Relaxed surfaces of Zr6C2O (Pnnm)

Miller indices refer to the conventional cell with roughly a = 5.4 Å, b = 5.7 Å, c = 9.9 Å. A slab's termination, or an adsorbate's site, needn't be the most stable one. Unless it was free, the lattice is the bulk crystal's, which may come from another functional.

A (011) slab (8 C, 4 O and 24 Zr atoms), relaxed in RPBE with the first 12 atoms held:
36
Lattice="5.3779 0 0 0 11.4967 0 0 0 23.3133" pbc="T T F"
C 0 1.395 10.849
Zr 1.248 3.324 10.839
Zr 4.016 5.217 10.82
C 2.689 7.144 10.849
Zr 1.441 9.072 10.839
Zr 4.05 10.965 10.82
Zr 1.327 0.449 12.528
Zr 4.016 2.352 12.464
O 0 4.275 12.496
Zr 1.361 6.198 12.528
Zr 4.05 8.101 12.464
O 2.689 10.023 12.496
Zr 1.153 3.194 7.65
Zr 1.536 8.942 7.65
O 5.318 1.43 7.664
Zr 4.008 5.402 7.665
O 2.748 7.178 7.664
Zr 4.059 11.15 7.665
C 5.32 4.262 9.129
C 2.747 10.011 9.129
Zr 1.311 0.419 9.172
Zr 3.998 2.355 9.239
Zr 1.378 6.167 9.172
Zr 4.069 8.103 9.239
Zr 1.348 3.282 14.148
Zr 4.053 5.229 14.115
Zr 1.341 9.03 14.148
Zr 4.014 10.977 14.115
C 2.712 1.364 14.247
C 5.354 7.112 14.247
Zr 1.484 0.29 15.736
Zr 4.056 2.5 15.709
C 5.323 4.276 15.659
Zr 1.204 6.038 15.736
Zr 4.01 8.248 15.709
C 2.744 10.024 15.659

A (011) slab (8 C, 4 O and 24 Zr atoms), relaxed in RPBE with the first 18 atoms held:
36
Lattice="5.3779 0 0 0 11.4967 0 0 0 23.3133" pbc="T T F"
O 5.318 1.43 6.414
Zr 1.153 3.194 6.4
Zr 4.008 5.402 6.415
O 2.748 7.178 6.414
Zr 1.536 8.942 6.4
Zr 4.059 11.15 6.415
Zr 1.311 0.419 7.922
C 5.32 4.262 7.879
Zr 1.378 6.167 7.922
C 2.747 10.011 7.879
Zr 3.998 2.355 7.989
Zr 4.069 8.103 7.989
C 0 1.395 9.599
Zr 1.248 3.324 9.589
Zr 4.016 5.217 9.57
C 2.689 7.144 9.599
Zr 1.441 9.072 9.589
Zr 4.05 10.965 9.57
Zr 1.403 0.473 11.239
O 5.351 4.284 11.246
Zr 1.286 6.221 11.239
O 2.716 10.032 11.246
Zr 4.041 2.35 11.252
Zr 4.026 8.099 11.252
Zr 1.349 3.298 12.895
Zr 4.034 5.24 12.867
Zr 1.34 9.046 12.895
Zr 4.033 10.989 12.867
C 2.728 1.38 13.005
C 5.339 7.128 13.005
C 5.313 4.288 14.405
C 2.753 10.037 14.405
Zr 1.491 0.301 14.474
Zr 4.045 2.522 14.482
Zr 1.197 6.049 14.474
Zr 4.022 8.27 14.482

A (011) slab (8 C, 4 O and 24 Zr atoms), relaxed in RPBE with the first 18 atoms held:
36
Lattice="5.3779 0 0 0 11.4967 0 0 0 23.3133" pbc="T T F"
Zr 1.484 0.29 6.327
Zr 1.204 6.038 6.327
Zr 4.056 2.5 6.354
C 5.323 4.276 6.405
Zr 4.01 8.248 6.354
C 2.744 10.024 6.405
C 2.712 1.364 7.816
C 5.354 7.112 7.816
Zr 1.348 3.282 7.916
Zr 4.053 5.229 7.948
Zr 1.341 9.03 7.916
Zr 4.014 10.977 7.948
Zr 1.327 0.449 9.536
Zr 1.361 6.198 9.536
Zr 4.016 2.352 9.599
O 0 4.275 9.567
Zr 4.05 8.101 9.599
O 2.689 10.023 9.567
C 5.332 1.381 11.208
C 2.734 7.129 11.208
Zr 1.21 3.272 11.251
Zr 4.051 5.237 11.259
Zr 1.479 9.021 11.251
Zr 4.016 10.986 11.259
Zr 3.969 2.355 12.848
Zr 4.098 8.104 12.848
Zr 1.276 0.391 12.904
Zr 1.413 6.139 12.904
C 5.328 4.25 12.952
C 2.739 9.998 12.952
O 5.293 1.414 14.414
Zr 1.139 3.167 14.437
Zr 4.03 5.391 14.412
O 2.773 7.162 14.414
Zr 1.55 8.915 14.437
Zr 4.037 11.139 14.412

A (011) slab with H added as an adsorbate (16 C, 1 H, 8 O and 48 Zr atoms), relaxed in RPBE with the first 36 atoms held:
73
Lattice="10.7557 0 0 0 11.4967 0 0 0 23.3133" pbc="T T F"
O 5.318 1.43 6.414
O 10.696 1.43 6.414
Zr 1.153 3.194 6.4
Zr 6.531 3.194 6.4
Zr 4.008 5.402 6.415
Zr 9.386 5.402 6.415
O 2.748 7.178 6.414
O 8.126 7.178 6.414
Zr 1.536 8.942 6.4
Zr 6.913 8.942 6.4
Zr 4.059 11.15 6.415
Zr 9.436 11.15 6.415
Zr 1.311 0.419 7.922
Zr 6.688 0.419 7.922
C 5.32 4.262 7.879
C 10.698 4.262 7.879
Zr 1.378 6.167 7.922
Zr 6.756 6.167 7.922
C 2.747 10.011 7.879
C 8.125 10.011 7.879
Zr 3.998 2.355 7.989
Zr 9.375 2.355 7.989
Zr 4.069 8.103 7.989
Zr 9.447 8.103 7.989
C 0 1.395 9.599
C 5.378 1.395 9.599
Zr 1.248 3.324 9.589
Zr 6.625 3.324 9.589
Zr 4.016 5.217 9.57
Zr 9.394 5.217 9.57
C 2.689 7.144 9.599
C 8.067 7.144 9.599
Zr 1.441 9.072 9.589
Zr 6.819 9.072 9.589
Zr 4.05 10.965 9.57
Zr 9.428 10.965 9.57
Zr 1.405 0.481 11.235
Zr 6.785 0.472 11.233
Zr 4.044 2.365 11.25
O 5.356 4.28 11.246
O 10.732 4.282 11.241
Zr 1.291 6.226 11.239
Zr 6.659 6.219 11.24
Zr 9.398 8.103 11.249
O 2.717 10.033 11.246
O 8.09 10.03 11.241
Zr 9.424 2.347 11.25
Zr 4.025 8.091 11.261
Zr 1.355 3.311 12.889
Zr 6.727 3.296 12.878
Zr 9.411 5.242 12.856
Zr 4.037 5.26 12.93
Zr 6.702 9.04 12.896
Zr 1.323 9.059 12.884
Zr 4.031 10.994 12.856
Zr 9.409 10.987 12.868
C 2.731 1.391 13.003
C 8.105 1.377 13.01
C 5.356 7.121 13.023
C 10.702 7.133 12.996
C 5.378 4.255 14.419
C 10.683 4.279 14.389
Zr 1.21 6.048 14.45
C 2.749 10.05 14.397
C 8.129 10.027 14.394
Zr 1.497 0.317 14.471
Zr 6.863 0.285 14.471
Zr 4.068 2.514 14.484
Zr 9.421 2.518 14.482
Zr 6.617 6.033 14.465
Zr 3.964 8.251 14.485
Zr 9.401 8.266 14.485
H 3.256 6.301 14.704

A (011) slab with H added as an adsorbate (16 C, 1 H, 8 O and 48 Zr atoms), relaxed in RPBE with the first 36 atoms held:
73
Lattice="10.7557 0 0 0 11.4967 0 0 0 23.3133" pbc="T T F"
Zr 1.484 0.29 6.327
Zr 6.862 0.29 6.327
Zr 1.204 6.038 6.327
Zr 6.582 6.038 6.327
Zr 4.056 2.5 6.354
Zr 9.434 2.5 6.354
C 5.323 4.276 6.405
C 10.7 4.276 6.405
Zr 4.01 8.248 6.354
Zr 9.388 8.248 6.354
C 2.744 10.024 6.405
C 8.122 10.024 6.405
C 2.712 1.364 7.816
C 8.09 1.364 7.816
C 5.354 7.112 7.816
C 10.732 7.112 7.816
Zr 1.348 3.282 7.916
Zr 6.726 3.282 7.916
Zr 4.053 5.229 7.948
Zr 9.431 5.229 7.948
Zr 1.341 9.03 7.916
Zr 6.719 9.03 7.916
Zr 4.014 10.977 7.948
Zr 9.392 10.977 7.948
Zr 1.327 0.449 9.536
Zr 6.705 0.449 9.536
Zr 1.361 6.198 9.536
Zr 6.739 6.198 9.536
Zr 4.016 2.352 9.599
Zr 9.394 2.352 9.599
O 0 4.275 9.567
O 5.378 4.275 9.567
Zr 4.05 8.101 9.599
Zr 9.428 8.101 9.599
O 2.689 10.023 9.567
O 8.067 10.023 9.567
C 5.334 1.378 11.207
C 10.715 1.384 11.201
Zr 1.22 3.279 11.249
Zr 6.586 3.271 11.248
C 2.738 7.138 11.205
C 8.109 7.13 11.206
Zr 1.478 9.03 11.244
Zr 6.86 9.023 11.248
Zr 4.042 5.24 11.272
Zr 9.425 5.24 11.263
Zr 4.018 10.994 11.257
Zr 9.395 10.983 11.258
Zr 9.353 2.351 12.831
Zr 4.097 8.105 12.839
Zr 9.476 8.106 12.839
Zr 1.273 0.389 12.89
Zr 6.653 0.384 12.908
Zr 3.983 2.365 12.875
Zr 1.4 6.147 12.892
Zr 6.777 6.135 12.903
C 2.741 10.003 12.95
C 5.339 4.238 12.972
C 10.705 4.247 12.971
C 8.113 9.995 12.954
O 5.312 1.436 14.428
O 10.654 1.424 14.408
Zr 1.186 3.125 14.409
Zr 6.572 3.154 14.415
Zr 3.953 5.373 14.416
Zr 9.414 5.401 14.41
O 2.788 7.184 14.415
O 8.15 7.158 14.41
Zr 1.552 8.928 14.433
Zr 6.922 8.901 14.432
Zr 4.038 11.145 14.407
Zr 9.414 11.145 14.409
H 3.242 3.42 14.726

A (011) slab with H added as an adsorbate (16 C, 1 H, 8 O and 48 Zr atoms), relaxed in RPBE with the first 36 atoms held:
73
Lattice="10.7557 0 0 0 11.4967 0 0 0 23.3133" pbc="T T F"
Zr 1.484 0.29 6.327
Zr 6.862 0.29 6.327
Zr 1.204 6.038 6.327
Zr 6.582 6.038 6.327
Zr 4.056 2.5 6.354
Zr 9.434 2.5 6.354
C 5.323 4.276 6.405
C 10.7 4.276 6.405
Zr 4.01 8.248 6.354
Zr 9.388 8.248 6.354
C 2.744 10.024 6.405
C 8.122 10.024 6.405
C 2.712 1.364 7.816
C 8.09 1.364 7.816
C 5.354 7.112 7.816
C 10.732 7.112 7.816
Zr 1.348 3.282 7.916
Zr 6.726 3.282 7.916
Zr 4.053 5.229 7.948
Zr 9.431 5.229 7.948
Zr 1.341 9.03 7.916
Zr 6.719 9.03 7.916
Zr 4.014 10.977 7.948
Zr 9.392 10.977 7.948
Zr 1.327 0.449 9.536
Zr 6.705 0.449 9.536
Zr 1.361 6.198 9.536
Zr 6.739 6.198 9.536
Zr 4.016 2.352 9.599
Zr 9.394 2.352 9.599
O 0 4.275 9.567
O 5.378 4.275 9.567
Zr 4.05 8.101 9.599
Zr 9.428 8.101 9.599
O 2.689 10.023 9.567
O 8.067 10.023 9.567
C 5.335 1.37 11.22
C 10.715 1.39 11.202
Zr 1.216 3.281 11.248
Zr 6.593 3.27 11.249
C 2.74 7.125 11.213
C 8.113 7.13 11.203
Zr 6.855 9.024 11.241
Zr 4.056 5.232 11.262
Zr 9.431 5.24 11.26
Zr 1.469 9.017 11.269
Zr 4.013 10.97 11.255
Zr 9.398 10.988 11.251
Zr 9.355 2.359 12.847
Zr 4.103 8.104 12.837
Zr 9.469 8.103 12.839
Zr 1.28 0.411 12.873
Zr 6.673 0.401 12.903
Zr 3.978 2.358 12.853
Zr 1.423 6.147 12.905
Zr 6.793 6.138 12.903
C 8.117 10.001 12.936
C 5.338 4.247 12.952
C 10.713 4.255 12.954
C 2.746 10.011 12.964
O 5.299 1.393 14.4
O 10.69 1.4 14.419
Zr 1.156 3.159 14.427
Zr 6.529 3.161 14.43
Zr 4.047 5.393 14.416
Zr 9.423 5.402 14.412
O 2.807 7.16 14.416
O 8.15 7.164 14.403
Zr 6.937 8.933 14.423
Zr 9.42 11.14 14.4
Zr 1.599 8.946 14.485
Zr 4.016 11.124 14.483
H 2.843 10.045 15.738

A (011) slab with H added as an adsorbate (16 C, 1 H, 8 O and 48 Zr atoms), relaxed in RPBE with the first 36 atoms held:
73
Lattice="10.7557 0 0 0 11.4967 0 0 0 23.3133" pbc="T T F"
O 5.318 1.43 6.414
O 10.696 1.43 6.414
Zr 1.153 3.194 6.4
Zr 6.531 3.194 6.4
Zr 4.008 5.402 6.415
Zr 9.386 5.402 6.415
O 2.748 7.178 6.414
O 8.126 7.178 6.414
Zr 1.536 8.942 6.4
Zr 6.913 8.942 6.4
Zr 4.059 11.15 6.415
Zr 9.436 11.15 6.415
Zr 1.311 0.419 7.922
Zr 6.688 0.419 7.922
C 5.32 4.262 7.879
C 10.698 4.262 7.879
Zr 1.378 6.167 7.922
Zr 6.756 6.167 7.922
C 2.747 10.011 7.879
C 8.125 10.011 7.879
Zr 3.998 2.355 7.989
Zr 9.375 2.355 7.989
Zr 4.069 8.103 7.989
Zr 9.447 8.103 7.989
C 0 1.395 9.599
C 5.378 1.395 9.599
Zr 1.248 3.324 9.589
Zr 6.625 3.324 9.589
Zr 4.016 5.217 9.57
Zr 9.394 5.217 9.57
C 2.689 7.144 9.599
C 8.067 7.144 9.599
Zr 1.441 9.072 9.589
Zr 6.819 9.072 9.589
Zr 4.05 10.965 9.57
Zr 9.428 10.965 9.57
Zr 1.401 0.477 11.235
Zr 6.78 0.464 11.228
Zr 4.041 2.355 11.247
O 5.354 4.282 11.245
Zr 1.285 6.214 11.238
Zr 6.662 6.223 11.235
O 2.721 10.037 11.242
O 8.091 10.032 11.242
Zr 9.423 2.363 11.262
O 10.732 4.293 11.259
Zr 4.026 8.096 11.258
Zr 9.404 8.096 11.252
Zr 1.344 3.302 12.901
Zr 6.732 3.3 12.89
Zr 4.046 5.243 12.871
Zr 9.415 5.248 12.905
Zr 6.718 9.039 12.893
Zr 1.35 9.069 12.888
Zr 4.038 11.007 12.863
Zr 9.407 10.979 12.859
C 2.719 1.394 12.995
C 8.101 1.366 12.978
C 5.346 7.129 13.011
C 10.731 7.15 12.971
Zr 9.41 2.477 14.424
C 5.33 4.28 14.403
Zr 1.25 6.158 14.438
C 8.125 10.031 14.403
C 2.772 10.058 14.404
Zr 1.485 0.303 14.464
Zr 6.861 0.298 14.464
Zr 4.04 2.528 14.48
C 10.737 4.309 14.544
Zr 6.593 6.044 14.473
Zr 4.03 8.284 14.486
Zr 9.414 8.277 14.483
H 10.743 4.26 15.666
